Relaxed structures: I-42d SiO2(100) on P4/nmm LaOF(100)

2 cells of SiO2(100) on 3 of LaOF(100), with [001] along [011]; the film is strained by +2.1% and −3.1% in the plane and +1.2% along its normal. The learned potential PET-MAD placed the film on the substrate, for up to three pairs of terminations. DFT then relaxed up to 6 Å on each side of the interface, with the rest of the substrate held and the rest of the film rigid, and the same atoms of each slab alone.

The interface (27 F, 27 La, 91 O and 32 Si atoms), relaxed in r2SCAN+rVV10:
177
Lattice="4.0587 5.7971 0 -8.1174 5.7971 0 0 0 50.4" pbc="T T F"
O 0.004 0.122 6.607
O -4.055 5.92 6.607
O 0.004 5.92 6.607
F 0.007 2.889 6.679
La -6.089 7.093 6.696
La -2.03 7.093 6.696
La 2.029 7.093 6.696
F -4.052 8.686 6.679
F 0.006 8.686 6.679
La -4.059 4.572 8.536
La -0.001 4.572 8.536
La -4.059 10.369 8.536
F -2.029 2.913 8.627
F 2.03 2.913 8.627
O -6.089 5.85 8.605
O -2.031 5.85 8.605
O 2.028 5.85 8.605
F -2.029 8.71 8.627
F -4.058 2.899 10.659
F 0 2.899 10.659
O -4.059 5.788 10.653
O 0 5.788 10.653
La -6.09 7.045 10.693
La -2.031 7.045 10.693
La 2.028 7.046 10.693
F -4.058 8.696 10.659
O -4.059 11.585 10.653
F -2.029 2.899 12.695
F 2.029 2.899 12.695
La -4.059 4.543 12.695
La 0 4.543 12.695
O -6.088 5.797 12.695
O -2.029 5.797 12.695
O 2.029 5.797 12.695
F -2.029 8.696 12.695
La -4.059 10.34 12.695
O 0 0 14.724
F -4.059 2.899 14.724
F 0 2.899 14.724
O -4.059 5.797 14.724
O 0 5.797 14.724
La -6.088 7.052 14.724
La -2.029 7.052 14.724
La 2.029 7.052 14.724
F -4.059 8.696 14.724
F -2.029 2.899 16.754
F 2.029 2.899 16.754
La -4.059 4.543 16.754
La 0 4.543 16.754
O -6.088 5.797 16.754
O -2.029 5.797 16.754
O 2.029 5.797 16.754
F -2.029 8.696 16.754
La -4.059 10.34 16.754
La -2.004 7.073 18.745
F 0.016 8.663 18.711
F -0.009 2.892 18.752
O 0.051 5.721 18.799
O -4.027 5.844 18.775
O 3.991 5.807 18.81
La -6.091 7.048 18.812
La 2.005 7.055 18.82
F -4.07 8.723 18.779
F -2.057 8.799 20.615
F -2.049 2.973 20.735
F 2.081 2.983 20.705
La 0.008 4.396 20.741
La -4.021 4.605 20.82
O -6.136 5.75 20.831
O -1.786 5.845 20.838
La -4.119 10.488 20.879
O 1.831 5.814 21.098
F -0.037 1.552 21.502
O -3.978 6.12 22.434
F -3.979 2.864 22.474
F -4.104 8.745 22.521
La -2.105 7.334 22.56
La -6.011 7.147 22.819
La -1.965 1.441 22.976
O -4.288 11.216 23.757
O -0.354 2.987 23.874
O -0.049 6.544 23.884
O 1.894 3.938 24.698
O -5.161 6.699 24.813
O -2.378 6.652 24.932
Si -4.659 10.205 24.978
Si 0.351 3.622 25.178
O -3.731 8.852 25.246
Si -0.782 6.4 25.312
Si -3.849 7.223 25.506
O -0.449 4.907 25.825
O 3.46 5.147 26.435
O -0.426 7.529 26.411
O 0.414 2.638 26.475
O -3.809 6.604 26.997
O -2.089 2.349 27.156
O -6.231 5.377 27.2
Si 0.416 8.239 27.602
Si -0.577 2.392 27.736
O -4.066 4.001 27.741
Si -4.722 5.491 27.75
Si -3.699 11.185 27.72
O -0.109 0.99 28.39
O -0.548 3.496 28.921
O -3.819 10.086 28.905
O 0.235 7.401 28.977
O -4.788 6.152 29.212
O -2.192 6.807 29.644
O 1.872 3.934 29.674
Si 0.352 3.926 30.196
Si -3.706 6.825 30.196
Si -0.664 6.814 30.195
Si -4.723 9.713 30.195
O -0.16 5.369 30.706
O -4.219 8.267 30.706
O 0.286 2.907 31.443
O -3.773 5.805 31.443
O -0.595 7.835 31.441
O -4.654 10.733 31.441
O -2.186 2.476 32.128
O -6.244 5.375 32.128
Si -0.664 2.466 32.668
Si -4.723 5.365 32.668
Si 0.352 8.274 32.669
Si -3.706 11.172 32.669
O -0.16 1.021 33.179
O -4.219 3.919 33.179
O -0.595 3.487 33.914
O -4.654 6.385 33.914
O 0.286 7.255 33.916
O -3.773 10.153 33.916
O 1.873 3.925 34.602
O -2.186 6.824 34.602
Si 0.352 3.926 35.142
Si -3.706 6.825 35.142
Si -0.664 6.814 35.141
Si -4.723 9.713 35.141
O -0.16 5.369 35.652
O -4.219 8.267 35.652
O 0.286 2.907 36.389
O -3.773 5.805 36.389
O -0.595 7.835 36.387
O -4.654 10.733 36.387
O -2.186 2.476 37.075
O -6.244 5.375 37.075
Si -0.664 2.466 37.614
Si -4.723 5.365 37.614
Si 0.352 8.274 37.615
Si -3.706 11.172 37.615
O -0.16 1.021 38.125
O -4.219 3.919 38.125
O -0.593 3.48 38.872
O -4.651 6.379 38.872
O 0.282 7.245 38.859
O -3.776 10.144 38.859
O 1.868 4.01 39.615
O -2.191 6.909 39.615
Si 0.335 3.982 40.085
Si -3.724 6.88 40.085
Si -0.655 6.879 40.124
Si -4.714 9.777 40.124
O -0.215 5.395 40.616
O -4.274 8.293 40.616
O 0.288 2.865 41.303
O -3.77 5.764 41.303
O -0.5 7.968 41.302
O -4.559 10.866 41.302
Si -0.687 2.028 42.215
O -2.163 2.511 42.179
Si -4.746 4.926 42.215
O -6.222 5.41 42.179
Si 0.307 8.023 42.761
Si -3.751 10.922 42.761
O -0.093 0.936 43.156
O -4.151 3.835 43.156
O 0.182 6.915 43.783
O -3.877 9.814 43.783

The strained slab of I-42d SiO2(100) alone (64 O and 32 Si atoms), relaxed in r2SCAN+rVV10:
96
Lattice="4.0587 5.7971 0 -8.1174 5.7971 0 0 0 33.6" pbc="T T F"
O -0.919 3.28 7.006
O -5.058 5.774 7.379
O -2.521 7.12 7.599
O 1.413 4.547 7.895
Si -4.127 6.857 7.871
Si -0.194 3.951 8.151
O -4.769 8.36 8.212
Si 2.706 3.949 8.515
O -0.971 5.223 8.94
Si -1.804 6.562 8.937
O 0.28 3.044 9.502
O -4.558 10.639 9.483
O -3.478 6.305 9.597
O -0.911 7.693 9.676
O -2.192 2.264 10.103
O -6.105 5.4 10.117
Si -4.558 5.458 10.587
Si 0.333 8.21 10.595
Si -0.666 2.443 10.652
Si -3.566 11.171 10.67
O -3.979 3.993 10.862
O -0.045 1.017 11.126
O -4.632 6.328 11.943
O -3.718 10.153 11.922
O -0.619 3.42 11.958
O 0.3 7.351 11.964
O 1.895 3.925 12.589
O -2.166 6.809 12.593
Si 0.373 3.923 13.139
Si -3.686 6.821 13.139
Si -0.644 6.811 13.139
Si -4.703 9.71 13.139
O -0.14 5.365 13.649
O -4.199 8.264 13.649
O 0.306 2.903 14.386
O -3.753 5.802 14.386
O -0.575 7.831 14.384
O -4.634 10.73 14.384
O -2.166 2.473 15.072
O -6.224 5.371 15.072
Si -0.644 2.463 15.612
Si -4.703 5.362 15.612
Si 0.373 8.27 15.612
Si -3.686 11.169 15.612
O -0.14 1.017 16.122
O -4.199 3.916 16.122
O -0.575 3.483 16.857
O -4.634 6.382 16.857
O 0.306 7.251 16.859
O -3.753 10.15 16.859
O 1.893 3.922 17.545
O -2.166 6.821 17.545
Si 0.373 3.923 18.085
Si -3.686 6.821 18.085
Si -0.644 6.811 18.085
Si -4.703 9.71 18.085
O -0.14 5.365 18.596
O -4.199 8.264 18.596
O 0.306 2.903 19.332
O -3.753 5.802 19.332
O -0.575 7.831 19.331
O -4.634 10.73 19.331
O -2.166 2.473 20.018
O -6.224 5.371 20.018
Si -0.644 2.463 20.558
Si -4.703 5.362 20.558
Si 0.373 8.27 20.558
Si -3.686 11.169 20.558
O -0.14 1.017 21.069
O -4.199 3.916 21.069
O -0.573 3.477 21.816
O -4.631 6.375 21.816
O 0.302 7.242 21.802
O -3.756 10.14 21.802
O 1.888 4.007 22.558
O -2.17 6.905 22.558
Si 0.355 3.978 23.028
Si -3.704 6.877 23.028
Si -0.635 6.875 23.067
Si -4.694 9.774 23.067
O -0.195 5.391 23.559
O -4.254 8.29 23.559
O 0.309 2.862 24.247
O -3.75 5.76 24.247
O -0.48 7.965 24.245
O -4.539 10.863 24.245
O -2.143 2.507 25.122
O -6.202 5.406 25.122
Si -0.667 2.024 25.159
Si -4.726 4.923 25.159
Si 0.327 8.02 25.704
Si -3.731 10.918 25.704
O -0.073 0.933 26.099
O -4.131 3.831 26.099
O 0.202 6.912 26.727
O -3.857 9.81 26.727
